Relaxed structures from a DFT study of interstitial H in amorphous In-Ga oxide (In:Ga = 1:5)

They can include metastable forms and reference structures, such as a clean host or a free molecule. Learned potentials proposed many of the starting structures, and made any amorphous part.

A periodic cell (Ga60HIn12O108, charge +1), relaxed in r2SCAN:
181
Lattice="13.0556 0 0 0 13.0556 0 0 0 13.0556" pbc="T T T"
Ga 9.631 9.992 0.033
In 7.99 7.481 0.105
O 11.414 9.536 0.244
O 9.104 11.716 0.206
Ga 11.384 6.731 0.449
Ga 0.455 4.524 0.649
O 11.709 4.894 0.634
In 1.975 7.675 0.709
O 0.347 2.67 0.8
Ga 4.574 9.217 0.761
O 5.705 3.306 1.027
O 2.074 5.537 0.968
O 7.153 5.682 1.018
O 3.996 0.62 1.062
Ga 5.399 5.132 1.11
Ga 4.008 2.408 1.152
O 3.905 10.899 1.198
O 8.674 8.993 1.344
O 9.091 3.6 1.445
O 6.487 12.428 1.424
O 10.251 0.547 1.691
Ga 1.535 11.036 1.742
O 12.639 11.226 1.731
O 3.767 8.126 1.989
O 1.097 9.153 2.001
Ga 12.205 9.362 1.971
Ga 4.736 12.35 2.04
O 11.46 7.563 2.078
In 8.462 12.201 2.215
Ga 8.108 4.898 2.307
O 0.075 0.616 2.391
O 2.951 3.173 2.399
O 4.502 5.561 2.639
Ga 11.619 12.558 2.6
Ga 0.27 2.462 2.677
O 0.543 4.41 2.75
Ga 2.631 5.014 2.733
In 9.694 2.172 2.828
O 6.621 7.67 2.884
Ga 7.837 8.978 3.032
O 10.236 11.313 3.059
Ga 4.887 7.307 3.225
O 2.015 11.829 3.301
O 7.511 10.745 3.413
O 11.572 2.736 3.541
O 9.269 5.792 3.46
O 8.273 0.846 3.575
O 1.481 6.778 3.608
Ga 10.466 7.204 3.557
O 7.476 3.96 3.815
O 4.727 11.923 3.836
O 12.185 9.378 3.902
O 9.416 8.647 3.996
Ga 0.884 0.124 4.074
O 1.33 1.964 4.205
Ga 0.242 5.588 4.16
O 4.739 2.123 4.295
Ga 3.025 2.714 4.426
In 1.123 8.678 4.352
Ga 10.53 10.098 4.415
O 12.127 12.754 4.511
O 2.777 4.587 4.592
Ga 6.184 11.078 4.635
O 11.697 6.454 4.723
Ga 6.043 3.195 4.843
O 4.123 7.235 4.932
Ga 3.187 11.551 4.884
Ga 8.653 4.876 4.98
O 5.879 9.395 5.119
O 2.778 9.71 5.101
Ga 11.716 3.361 5.24
Ga 7.972 0.63 5.349
O 9.874 3.624 5.512
O 0.094 4.419 5.63
O 1.888 12.695 5.632
O 5.465 4.727 5.706
Ga 3.787 5.613 5.801
Ga 4.316 8.871 5.805
O 6.872 12.313 5.852
O 7.326 2.286 5.999
O 10.453 11.009 6.01
Ga 11.193 12.706 6.086
O 9.645 0.712 6.164
O 0.363 8.136 6.348
O 8.046 5.754 6.387
Ga 11.759 7.347 6.414
O 10.254 8.419 6.49
O 4.218 11.606 6.532
O 2.676 2.723 6.56
O 11.634 2.35 6.768
Ga 1.385 3.997 6.922
Ga 9.76 2.405 6.959
O 2.305 5.555 7.072
Ga 6.355 5.502 7.21
O 5.091 1.349 7.346
Ga 1.28 12.357 7.3
Ga 5.665 12.65 7.287
O 12.597 12.949 7.311
O 4.655 6.373 7.534
O 4.466 9.07 7.644
Ga 10.288 10.044 7.608
O 11.063 6.188 7.65
In 9.026 7.111 7.774
Ga 3.394 1.744 7.935
Ga 6.894 2.178 7.852
O 1.869 10.765 7.937
Ga 12.721 1.668 8.094
O 6.178 3.877 8.222
In 0.816 8.978 8.232
Ga 3.726 10.691 8.245
O 7.284 0.399 8.309
O 6.98 6.921 8.334
O 11.908 9.664 8.433
O 1.837 0.699 8.48
O 8.802 2.641 8.469
O 0.618 3.259 8.473
O 10.077 11.844 8.541
Ga 3.124 6.237 8.601
Ga 5.577 8.014 8.703
O 9.121 9.084 8.726
O 5.085 11.845 8.864
O 2.324 7.816 8.992
O 11.501 1.233 9.346
Ga 8.566 12.632 9.325
O 9.214 5.717 9.439
Ga 11.139 5.766 9.446
O 4.002 2.31 9.626
Ga 4.99 3.889 9.641
O 0.001 5.874 9.712
O 3.456 4.896 9.82
O 6.393 9.256 9.864
Ga 11.292 12.466 9.912
Ga 0.163 3.91 10.237
O 11.355 4.046 10.159
O 4.566 7.411 10.186
Ga 11.638 9.272 10.221
Ga 8.196 9.554 10.21
O 3.557 10.222 10.164
Ga 1.267 0.466 10.339
In 10.016 2.467 10.292
Ga 5.838 10.982 10.272
O 7.71 11.367 10.327
O 0.075 12.156 10.332
O 11.002 7.508 10.532
O 0.366 8.816 10.462
Ga 7.904 5.189 10.578
O 9.579 0.381 10.719
Ga 3.04 8.472 10.666
O 6.319 4.133 10.872
O 0.501 2.032 10.998
H 10.142 7.581 10.99
O 11 10.806 10.987
Ga 0.448 7.016 11.073
O 2.867 0.125 11.161
Ga 3.978 1.554 11.349
O 7.254 6.703 11.342
O 8.755 3.838 11.622
O 2.234 6.977 11.582
O 5.745 1.278 11.735
Ga 5.525 7.132 11.704
O 8.94 8.922 11.739
O 0.866 4.568 11.825
In 2.912 4.934 11.911
O 5.448 11.578 11.947
In 3.317 11.313 12.083
O 10.745 2.443 12.42
In 12.546 11.242 12.444
O 11.712 0.094 12.512
Ga 12.501 1.772 12.54
In 7.003 2.841 12.468
O 3.471 2.943 12.452
O 3.201 9.087 12.508
O 4.627 5.852 12.68
Ga 6.521 12.936 12.717
Ga 9.819 0.39 12.756
O 8.036 1.054 12.917
O 9.712 6.195 12.95
O 13.02 7.221 12.858
O 5.979 8.447 12.943
Ga 10.108 4.184 12.991
O 1.469 11.369 12.99

A periodic cell (Ga60HIn12O108, charge +1), relaxed in HSE06:
181
Lattice="13.0556 0 0 0 13.0556 0 0 0 13.0556" pbc="T T T"
Ga 9.626 9.981 0.041
In 7.994 7.473 0.098
O 9.107 11.705 0.222
O 11.411 9.556 0.255
Ga 11.392 6.723 0.453
Ga 0.463 4.513 0.641
O 11.722 4.893 0.616
In 1.971 7.679 0.697
Ga 4.57 9.211 0.748
O 0.33 2.666 0.808
O 5.724 3.316 1.003
O 2.059 5.547 0.971
O 4.037 0.63 1.072
Ga 4.03 2.413 1.144
Ga 5.414 5.138 1.103
O 7.158 5.707 1.06
O 3.928 10.9 1.169
O 8.666 8.976 1.338
O 6.496 12.423 1.425
O 9.12 3.611 1.473
O 10.247 0.537 1.686
Ga 1.519 11.027 1.74
O 12.637 11.225 1.738
O 3.758 8.123 1.97
O 1.093 9.147 1.987
Ga 12.212 9.356 1.968
Ga 4.743 12.336 2.037
O 11.455 7.564 2.075
In 8.462 12.2 2.221
Ga 8.122 4.899 2.322
O 0.057 0.621 2.398
O 2.979 3.18 2.391
O 4.498 5.571 2.617
Ga 11.616 12.553 2.604
Ga 0.259 2.463 2.685
Ga 2.638 5.007 2.721
In 9.714 2.158 2.814
O 0.548 4.407 2.755
O 6.593 7.714 2.904
Ga 7.844 8.981 3.03
O 10.232 11.325 3.075
Ga 4.871 7.31 3.214
O 2.022 11.832 3.282
O 7.511 10.745 3.41
O 9.265 5.807 3.478
O 8.298 0.849 3.575
O 11.564 2.738 3.558
O 1.472 6.787 3.639
Ga 10.475 7.206 3.562
O 7.471 3.98 3.829
O 4.725 11.897 3.828
O 12.192 9.378 3.897
O 9.431 8.655 3.985
Ga 0.888 0.119 4.061
O 1.353 1.951 4.179
Ga 0.253 5.58 4.168
O 4.746 2.136 4.307
Ga 3.033 2.717 4.411
In 1.111 8.671 4.375
Ga 10.54 10.103 4.415
O 12.132 12.752 4.511
O 2.785 4.588 4.58
Ga 6.189 11.077 4.636
O 11.706 6.456 4.727
Ga 6.048 3.205 4.852
O 4.132 7.239 4.929
Ga 3.183 11.54 4.878
Ga 8.646 4.891 4.991
O 2.778 9.7 5.089
O 5.891 9.416 5.176
Ga 7.977 0.633 5.345
Ga 11.697 3.376 5.252
O 9.863 3.644 5.53
O 0.096 4.406 5.63
O 1.876 12.671 5.617
O 5.465 4.731 5.713
Ga 3.791 5.615 5.794
Ga 4.318 8.872 5.805
O 6.863 12.329 5.84
O 7.328 2.282 6.002
O 10.478 11.005 6.015
Ga 11.2 12.708 6.082
O 9.648 0.712 6.162
O 8.041 5.763 6.398
Ga 11.749 7.352 6.418
O 0.351 8.142 6.363
O 10.243 8.416 6.492
O 4.204 11.613 6.532
O 2.672 2.711 6.563
O 11.608 2.37 6.778
Ga 1.389 3.983 6.923
Ga 9.739 2.408 6.956
O 2.319 5.533 7.073
Ga 6.351 5.509 7.216
Ga 1.287 12.37 7.296
Ga 5.66 12.645 7.281
O 12.61 12.982 7.298
O 5.096 1.342 7.369
O 4.654 6.378 7.528
O 4.444 9.064 7.647
Ga 10.293 10.038 7.608
O 11.054 6.207 7.663
In 9.017 7.116 7.779
Ga 3.398 1.743 7.938
Ga 6.892 2.169 7.853
O 1.86 10.767 7.922
Ga 12.685 1.683 8.096
O 6.177 3.873 8.216
In 0.821 8.986 8.232
Ga 3.716 10.689 8.244
O 7.288 0.391 8.307
O 6.973 6.938 8.324
O 11.908 9.648 8.431
O 1.874 0.677 8.488
O 8.799 2.626 8.477
O 0.614 3.245 8.473
O 10.084 11.838 8.548
Ga 3.131 6.236 8.594
Ga 5.575 8.03 8.702
O 9.117 9.085 8.721
O 5.091 11.823 8.851
O 2.309 7.8 8.994
Ga 8.574 12.631 9.318
O 11.488 1.228 9.351
O 9.207 5.723 9.444
Ga 11.129 5.765 9.45
O 3.996 2.322 9.629
Ga 4.998 3.887 9.638
O 13.037 5.861 9.738
O 3.484 4.915 9.827
O 6.395 9.269 9.862
Ga 11.293 12.462 9.918
O 11.346 4.035 10.137
Ga 0.15 3.904 10.242
O 4.57 7.431 10.188
Ga 11.646 9.269 10.217
Ga 8.199 9.554 10.206
O 3.52 10.225 10.158
Ga 1.269 0.469 10.334
In 10.016 2.46 10.297
Ga 5.858 10.998 10.265
O 7.722 11.364 10.317
O 0.071 12.17 10.335
O 0.367 8.806 10.446
O 10.994 7.516 10.53
Ga 7.913 5.181 10.589
O 9.578 0.379 10.719
Ga 3.035 8.47 10.658
O 6.339 4.114 10.856
O 0.485 2.024 10.996
H 10.14 7.599 10.989
O 11.024 10.802 10.988
Ga 0.451 7.02 11.069
O 2.855 0.134 11.184
Ga 3.97 1.559 11.347
O 7.249 6.683 11.358
O 8.755 3.833 11.636
O 2.232 6.974 11.584
O 5.732 1.279 11.736
Ga 5.522 7.13 11.703
O 8.936 8.923 11.737
O 0.887 4.543 11.823
In 2.917 4.937 11.905
O 5.439 11.591 11.927
In 3.309 11.305 12.07
O 10.746 2.451 12.414
In 6.998 2.826 12.445
O 11.702 0.093 12.516
Ga 12.492 1.77 12.54
O 3.48 2.951 12.452
O 3.197 9.082 12.498
In 12.54 11.253 12.454
Ga 9.805 0.368 12.75
O 4.636 5.837 12.668
Ga 6.496 12.942 12.725
O 13.015 7.228 12.848
O 8.025 1.045 12.897
O 5.976 8.433 12.943
Ga 10.111 4.182 12.999
O 9.718 6.19 12.967
O 1.464 11.348 12.987

A periodic cell (Ga60In12O108), relaxed in r2SCAN:
180
Lattice="13.0556 0 0 0 13.0556 0 0 0 13.0556" pbc="T T T"
Ga 9.645 10.007 0.029
In 8.012 7.503 0.065
O 11.425 9.529 0.232
O 9.129 11.736 0.207
Ga 11.372 6.769 0.362
Ga 0.454 4.532 0.641
O 11.718 4.919 0.577
In 1.967 7.672 0.676
O 0.329 2.669 0.799
Ga 4.569 9.212 0.76
O 5.713 3.316 1.013
O 2.083 5.537 0.969
O 7.141 5.702 1.002
O 4.004 0.632 1.058
Ga 4.016 2.421 1.133
Ga 5.397 5.143 1.096
O 3.926 10.905 1.179
O 8.685 9.004 1.344
O 9.093 3.597 1.443
O 6.5 12.438 1.412
O 10.269 0.557 1.69
Ga 1.522 11.036 1.738
O 12.634 11.217 1.727
O 11.467 7.554 2.043
O 3.774 8.128 1.997
O 1.111 9.153 2.003
Ga 12.219 9.34 1.954
Ga 4.747 12.356 2.023
In 8.473 12.203 2.206
Ga 8.126 4.931 2.275
O 0.09 0.609 2.388
O 2.962 3.177 2.391
O 4.511 5.564 2.635
Ga 11.63 12.557 2.596
Ga 0.273 2.46 2.669
O 0.539 4.41 2.742
Ga 2.64 5.022 2.727
In 9.695 2.177 2.827
O 6.643 7.651 2.915
Ga 7.852 8.972 3.022
O 10.237 11.337 3.087
Ga 4.9 7.308 3.225
O 2.026 11.827 3.291
O 9.281 5.805 3.446
O 7.515 10.742 3.396
O 11.578 2.725 3.538
Ga 10.49 7.21 3.532
O 8.267 0.851 3.561
O 1.491 6.772 3.621
O 7.477 3.984 3.791
O 4.736 11.931 3.821
O 12.189 9.366 3.887
O 9.434 8.648 3.987
Ga 0.899 0.126 4.066
O 1.347 1.965 4.192
Ga 0.245 5.586 4.155
O 4.763 2.128 4.281
In 1.129 8.677 4.35
Ga 3.045 2.714 4.41
Ga 10.545 10.094 4.416
O 12.145 12.755 4.512
O 2.792 4.583 4.582
Ga 6.189 11.076 4.617
O 11.704 6.455 4.722
Ga 6.062 3.209 4.824
O 4.134 7.231 4.935
Ga 3.2 11.548 4.872
Ga 8.648 4.9 4.958
O 5.877 9.395 5.095
O 2.792 9.709 5.087
Ga 11.708 3.369 5.231
Ga 7.975 0.622 5.335
O 9.86 3.625 5.47
O 0.101 4.404 5.617
O 1.912 12.704 5.616
O 5.478 4.733 5.697
Ga 3.793 5.61 5.802
Ga 4.323 8.87 5.803
O 6.883 12.303 5.839
O 7.347 2.287 5.989
O 10.501 10.989 6.025
O 9.652 0.704 6.144
Ga 11.206 12.699 6.084
O 0.361 8.169 6.343
O 8.059 5.741 6.394
Ga 11.769 7.356 6.421
O 2.709 2.716 6.545
O 10.247 8.408 6.484
O 4.23 11.602 6.521
O 11.598 2.371 6.765
Ga 9.724 2.414 6.924
Ga 1.395 3.971 6.906
O 2.301 5.537 7.052
Ga 6.356 5.503 7.211
O 5.117 1.34 7.332
Ga 1.315 12.377 7.289
Ga 5.679 12.636 7.281
O 12.628 12.977 7.292
O 4.644 6.358 7.542
O 4.5 9.08 7.634
Ga 10.305 10.017 7.625
O 11.105 6.209 7.682
Ga 6.896 2.172 7.845
In 9.048 7.083 7.795
Ga 3.424 1.742 7.928
O 1.879 10.769 7.902
Ga 12.677 1.678 8.083
O 6.176 3.87 8.207
In 0.808 9.005 8.247
Ga 3.729 10.683 8.246
O 7.302 0.389 8.292
O 6.978 6.915 8.331
O 0.646 3.198 8.443
O 1.93 0.656 8.483
O 8.801 2.639 8.457
O 11.885 9.582 8.48
O 10.096 11.834 8.531
Ga 3.081 6.225 8.596
Ga 5.562 7.996 8.714
O 9.141 9.051 8.74
O 2.353 7.846 8.924
O 5.094 11.837 8.858
O 11.489 1.218 9.345
Ga 8.585 12.63 9.316
O 9.255 5.718 9.444
Ga 11.214 5.831 9.503
O 4.035 2.312 9.617
Ga 5.007 3.903 9.641
O 0.184 5.789 9.637
O 3.463 4.893 9.808
O 6.398 9.246 9.861
Ga 11.303 12.438 9.916
Ga 0.208 3.923 10.209
O 11.393 4.065 10.151
O 4.538 7.429 10.195
Ga 8.207 9.527 10.21
O 3.541 10.222 10.157
Ga 1.294 0.46 10.316
In 10.039 2.491 10.277
Ga 11.634 9.145 10.283
Ga 5.861 10.977 10.261
O 7.727 11.354 10.296
O 0.094 12.157 10.303
O 0.474 8.909 10.482
Ga 7.939 5.222 10.581
Ga 2.963 8.474 10.649
O 9.583 0.383 10.713
O 11.374 7.347 10.676
O 6.349 4.145 10.859
O 0.516 2.018 10.97
Ga 0.338 7.049 11.031
O 11.031 10.761 10.969
O 2.88 0.13 11.175
Ga 3.99 1.563 11.342
O 7.239 6.722 11.323
O 2.181 6.974 11.543
O 8.775 3.85 11.617
O 5.758 1.288 11.729
Ga 5.51 7.153 11.702
O 0.877 4.512 11.843
O 8.912 8.968 11.763
In 2.893 4.962 11.89
O 5.465 11.588 11.929
In 3.329 11.304 12.071
O 10.749 2.428 12.413
O 3.487 2.959 12.436
In 12.571 11.218 12.401
O 11.735 0.081 12.493
Ga 12.519 1.77 12.514
In 7.018 2.855 12.457
O 3.201 9.076 12.505
Ga 9.843 0.411 12.747
O 4.615 5.862 12.67
Ga 6.537 12.946 12.703
O 8.049 1.065 12.91
O 0.005 7.223 12.89
O 5.981 8.451 12.95
Ga 10.118 4.188 12.994
O 1.48 11.374 12.988
O 9.67 6.169 13.053

A periodic cell (Ga60HIn12O108, charge -1), relaxed in r2SCAN:
181
Lattice="13.0556 0 0 0 13.0556 0 0 0 13.0556" pbc="T T T"
In 7.933 7.708 0.052
O 7.936 1.086 0.215
Ga 11.398 6.756 0.239
O 11.436 9.577 0.162
O 9.235 11.807 0.22
O 9.555 6.261 0.322
O 11.692 4.928 0.644
Ga 0.452 4.547 0.678
In 1.982 7.691 0.701
O 0.321 2.687 0.808
Ga 4.648 9.188 0.908
O 4.626 0.656 1.038
O 5.876 3.407 0.964
O 2.116 5.485 1.001
Ga 4.237 2.446 1.127
Ga 5.573 5.205 1.187
O 9.11 3.687 1.309
O 8.667 9.18 1.323
O 3.877 10.875 1.256
O 7.13 6.124 1.393
O 6.551 12.003 1.4
O 10.21 0.705 1.762
Ga 8.726 5.404 1.822
Ga 1.518 11.034 1.777
O 12.621 11.238 1.774
Ga 12.199 9.354 1.916
O 11.432 7.595 1.964
O 3.622 8.079 1.97
O 1.08 9.183 2.093
Ga 4.847 12.201 2.113
In 8.479 12.257 2.198
O 0.079 0.639 2.387
O 3.139 3.143 2.381
O 6.12 8.503 2.617
Ga 11.597 12.647 2.579
Ga 0.168 2.477 2.695
Ga 2.737 4.973 2.733
O 4.576 5.604 2.674
O 0.546 4.384 2.761
In 9.388 2.314 2.865
Ga 7.8 9.151 2.97
O 10.249 11.401 3.054
Ga 4.787 7.383 3.217
O 2.094 11.903 3.274
O 9.408 5.907 3.442
O 11.443 2.745 3.546
O 8.097 0.816 3.574
Ga 10.619 7.36 3.577
O 7.672 10.857 3.633
O 1.494 6.766 3.676
O 7.739 3.748 3.802
O 12.052 9.256 3.889
O 4.791 11.862 3.912
O 9.347 8.671 3.967
Ga 0.931 0.153 4.052
O 1.404 1.982 4.138
Ga 0.283 5.548 4.189
O 4.877 2.094 4.279
Ga 3.15 2.681 4.398
In 1.099 8.675 4.36
Ga 10.451 10.146 4.373
O 12.186 12.78 4.524
O 2.857 4.56 4.596
Ga 6.223 3.154 4.79
O 11.759 6.461 4.77
Ga 6.237 11.009 4.757
Ga 8.663 4.954 4.861
O 4.14 7.225 4.944
Ga 3.213 11.537 4.926
O 2.816 9.692 5.055
Ga 11.664 3.344 5.247
O 5.958 9.348 5.31
Ga 7.942 0.526 5.351
O 9.918 3.836 5.641
O 0.101 4.33 5.62
O 5.584 4.688 5.613
O 1.891 12.689 5.625
Ga 3.88 5.59 5.877
Ga 4.325 8.842 5.854
O 10.451 11.037 5.979
O 6.894 12.243 5.981
O 9.647 0.702 6.055
O 7.451 2.225 6.07
Ga 11.211 12.734 6.058
O 8.056 5.888 6.275
O 0.38 8.195 6.4
O 2.782 2.603 6.469
Ga 11.819 7.335 6.466
O 10.331 8.419 6.496
O 4.216 11.593 6.588
O 11.532 2.254 6.737
Ga 9.592 2.424 6.83
Ga 1.443 3.816 6.812
O 2.334 5.386 7.081
Ga 6.405 5.5 7.163
O 5.165 1.299 7.333
Ga 1.328 12.355 7.306
Ga 5.7 12.589 7.399
O 12.593 12.884 7.404
O 4.734 6.317 7.474
Ga 10.248 10.076 7.569
O 4.448 9.04 7.68
In 9.033 7.137 7.764
Ga 3.477 1.681 7.901
Ga 6.902 2.133 7.907
O 11.208 6.378 7.906
O 1.865 10.722 7.861
Ga 12.534 1.665 8.138
O 6.194 3.856 8.174
In 0.759 9.025 8.315
Ga 3.704 10.64 8.298
O 7.28 0.375 8.415
O 8.816 2.632 8.446
O 0.73 3.01 8.367
O 2.089 0.534 8.499
O 7.01 6.816 8.46
O 8.873 9.185 8.466
O 11.914 10.068 8.482
O 10.006 11.89 8.517
Ga 5.48 7.85 8.681
Ga 2.405 6.023 8.814
O 2.342 7.839 8.932
O 5.056 11.794 8.946
O 9.204 5.674 9.381
O 11.492 1.009 9.452
O 0.686 5.612 9.523
Ga 11.625 12.107 9.489
Ga 8.601 12.691 9.473
O 4.044 2.343 9.576
Ga 4.992 3.973 9.573
Ga 11.051 5.652 9.598
O 11.55 3.871 9.789
O 3.449 4.9 9.887
O 6.336 9.224 9.854
H 10.443 8.129 10.004
Ga 8.158 9.505 10.106
In 10.065 2.447 10.201
Ga 0.346 3.818 10.156
O 4.554 7.369 10.233
Ga 11.489 9.209 10.202
O 3.372 10.18 10.165
Ga 1.422 0.437 10.3
Ga 5.91 10.983 10.339
O 7.756 11.322 10.339
O 0.286 12.083 10.296
O 0.16 8.57 10.361
Ga 7.868 5.227 10.516
Ga 3.028 8.397 10.667
O 6.361 4.119 10.813
O 9.182 0.693 10.888
O 11.094 10.885 10.918
O 0.605 1.996 10.953
Ga 0.352 6.781 11.129
O 11.551 6.334 11.24
O 2.942 0.15 11.272
Ga 4.082 1.573 11.282
O 7.259 6.67 11.422
O 5.855 1.297 11.635
O 8.855 3.929 11.569
O 2.201 6.932 11.566
Ga 5.512 7.138 11.725
O 8.887 9.037 11.71
O 0.853 4.552 11.851
In 2.951 4.925 11.99
O 5.384 11.632 11.954
In 3.306 11.217 12.073
O 10.848 2.457 12.292
In 7.135 2.821 12.398
In 12.551 11.31 12.413
Ga 12.584 1.753 12.5
O 3.565 2.909 12.465
O 3.251 9.045 12.534
O 11.729 0.136 12.611
Ga 9.78 0.483 12.768
O 4.695 5.843 12.753
Ga 10.241 4.095 12.908
O 5.953 8.529 12.861
Ga 6.294 13.044 12.927
O 0.094 7.256 13.002
Ga 9.663 10.09 13.013
O 1.47 11.363 13.018

A periodic cell (Ga60HIn12O108, charge -1), relaxed in HSE06:
181
Lattice="13.0556 0 0 0 13.0556 0 0 0 13.0556" pbc="T T T"
In 7.911 7.709 0.075
O 7.928 1.082 0.175
Ga 11.407 6.756 0.245
O 11.432 9.588 0.182
O 9.235 11.793 0.242
O 9.566 6.285 0.338
O 11.698 4.93 0.63
Ga 0.454 4.539 0.676
In 1.974 7.68 0.716
O 0.306 2.685 0.813
Ga 4.572 9.204 0.822
O 5.863 3.39 0.939
O 4.617 0.651 1.03
O 2.109 5.486 1.008
Ga 4.228 2.436 1.109
Ga 5.567 5.185 1.165
O 3.864 10.889 1.229
O 9.151 3.688 1.34
O 7.143 6.059 1.321
O 8.67 9.155 1.345
O 6.55 12.027 1.4
O 10.2 0.696 1.759
Ga 8.739 5.405 1.815
Ga 1.521 11.039 1.763
O 12.625 11.242 1.769
O 3.661 8.08 1.949
Ga 12.223 9.351 1.918
O 11.454 7.595 1.979
O 1.098 9.19 2.07
Ga 4.842 12.196 2.099
In 8.477 12.242 2.208
O 0.066 0.644 2.39
O 3.146 3.128 2.375
O 4.574 5.592 2.647
Ga 11.592 12.646 2.577
Ga 0.164 2.478 2.701
Ga 2.753 4.947 2.718
O 6.248 8.34 2.699
O 0.543 4.384 2.763
In 9.402 2.301 2.868
Ga 7.841 9.12 3.015
O 10.252 11.405 3.069
Ga 4.814 7.361 3.207
O 2.091 11.904 3.261
O 9.386 5.917 3.444
O 8.129 0.807 3.582
O 11.44 2.743 3.555
Ga 10.623 7.338 3.573
O 7.66 10.841 3.62
O 1.476 6.79 3.693
O 7.737 3.74 3.815
O 12.106 9.292 3.889
O 4.782 11.848 3.894
Ga 0.928 0.148 4.042
O 9.408 8.682 3.982
O 1.41 1.972 4.125
Ga 0.292 5.55 4.189
O 4.87 2.105 4.299
Ga 3.144 2.682 4.401
In 1.093 8.68 4.384
Ga 10.503 10.155 4.379
O 12.184 12.781 4.518
O 2.861 4.563 4.583
Ga 6.234 11.017 4.746
Ga 6.221 3.159 4.796
O 11.762 6.463 4.776
Ga 8.653 4.952 4.863
O 4.141 7.224 4.929
Ga 3.209 11.532 4.918
O 2.806 9.691 5.056
Ga 11.655 3.355 5.249
O 5.941 9.375 5.323
Ga 7.952 0.531 5.357
O 9.91 3.834 5.637
O 0.103 4.325 5.612
O 5.583 4.692 5.616
O 1.881 12.671 5.612
Ga 4.32 8.836 5.844
Ga 3.883 5.595 5.871
O 10.482 11.027 5.993
O 6.882 12.258 5.965
O 9.652 0.698 6.07
O 7.452 2.221 6.073
Ga 11.217 12.731 6.054
O 8.06 5.881 6.284
O 0.363 8.195 6.416
O 2.768 2.606 6.471
Ga 11.806 7.333 6.478
O 10.32 8.41 6.518
O 4.205 11.607 6.583
O 11.522 2.274 6.737
Ga 9.593 2.426 6.831
Ga 1.436 3.82 6.818
O 2.341 5.376 7.083
Ga 6.403 5.51 7.161
Ga 1.331 12.362 7.299
O 5.166 1.3 7.352
Ga 5.694 12.591 7.389
O 12.604 12.909 7.381
O 4.731 6.319 7.466
Ga 10.259 10.066 7.582
O 4.434 9.037 7.67
In 9.024 7.14 7.773
Ga 3.477 1.692 7.898
Ga 6.909 2.134 7.906
O 11.194 6.378 7.918
O 1.861 10.729 7.859
Ga 12.527 1.667 8.121
O 6.201 3.858 8.172
In 0.765 9.031 8.312
Ga 3.702 10.639 8.285
O 7.285 0.375 8.408
O 0.712 3.013 8.365
O 7.002 6.845 8.43
O 2.089 0.546 8.487
O 8.824 2.626 8.45
O 8.898 9.178 8.499
O 11.918 10.041 8.487
O 10.017 11.883 8.535
Ga 5.479 7.868 8.678
Ga 2.414 6.019 8.812
O 2.334 7.832 8.93
O 5.062 11.78 8.93
O 11.491 1.021 9.439
O 9.192 5.693 9.404
O 0.706 5.601 9.534
Ga 11.613 12.129 9.523
Ga 8.601 12.689 9.467
O 4.036 2.365 9.57
Ga 5.006 3.98 9.571
Ga 11.036 5.659 9.608
O 11.537 3.88 9.8
O 6.34 9.239 9.847
O 3.478 4.923 9.891
H 10.437 8.145 10.084
Ga 8.158 9.51 10.123
In 10.071 2.441 10.204
Ga 0.33 3.822 10.16
O 4.559 7.402 10.236
Ga 11.509 9.217 10.207
O 3.354 10.184 10.155
Ga 1.41 0.456 10.283
O 0.173 8.566 10.35
Ga 5.912 10.992 10.332
O 7.752 11.329 10.337
O 0.281 12.106 10.281
Ga 7.883 5.229 10.558
Ga 3.014 8.398 10.654
O 6.377 4.114 10.808
O 9.205 0.681 10.878
O 11.123 10.889 10.931
O 0.591 2.002 10.954
Ga 0.357 6.788 11.126
O 11.566 6.336 11.237
O 2.929 0.169 11.251
Ga 4.07 1.587 11.269
O 7.255 6.68 11.43
O 5.835 1.298 11.631
O 8.852 3.925 11.597
O 2.204 6.931 11.572
Ga 5.508 7.126 11.724
O 8.854 9.048 11.739
O 0.863 4.54 11.857
O 5.361 11.633 11.941
In 2.943 4.928 11.978
In 3.276 11.241 12.033
O 10.852 2.459 12.281
In 7.12 2.81 12.383
In 12.538 11.319 12.441
Ga 12.577 1.753 12.502
O 3.551 2.913 12.457
O 3.197 9.064 12.517
O 11.719 0.139 12.61
O 4.689 5.823 12.734
Ga 9.765 0.462 12.766
Ga 10.249 4.077 12.921
O 5.925 8.513 12.878
Ga 6.276 13.046 12.921
O 0.097 7.261 13
Ga 9.654 10.07 13.046
O 1.46 11.381 13.006
